Relaxed crystal structures

CaYMgTaO6 (Pc), relaxed in r2SCAN:
{"group": "Pn", "cell": {"a": 5.392, "b": 5.635, "c": 7.751, "beta": 90.48}, "sites": [["Ca", "2a", 0.013, 0.8013, 0.25], ["Y", "2a", 0.9811, 0.6831, 0.7548], ["Mg", "2a", 0.4984, 0.7544, 0.5008], ["Ta", "2a", 0.4993, 0.7567, 0.0009], ["O", "2a", 0.3199, 0.0526, 0.0606], ["O", "2a", 0.6984, 0.4678, 0.9415], ["O", "2a", 0.2091, 0.5522, 0.0494], ["O", "2a", 0.8028, 0.9386, 0.9439], ["O", "2a", 0.8815, 0.211, 0.2565], ["O", "2a", 0.0971, 0.291, 0.7443]]}

LiLaYTaO6 (Pc), relaxed in r2SCAN:
{"group": "Pn", "cell": {"a": 5.492, "b": 5.746, "c": 7.875, "beta": 90.95}, "sites": [["La", "2a", 0.013, 0.8027, 0.25], ["Y", "2a", 0.9766, 0.6823, 0.7559], ["Li", "2a", 0.4992, 0.7454, 0.4989], ["Ta", "2a", 0.4989, 0.7501, -0.0009], ["O", "2a", 0.3344, 0.0451, 0.0647], ["O", "2a", 0.6984, 0.4734, 0.9365], ["O", "2a", 0.2167, 0.5505, 0.0501], ["O", "2a", 0.7987, 0.9277, 0.9434], ["O", "2a", 0.87, 0.2126, 0.2634], ["O", "2a", 0.0972, 0.2999, 0.7395]]}
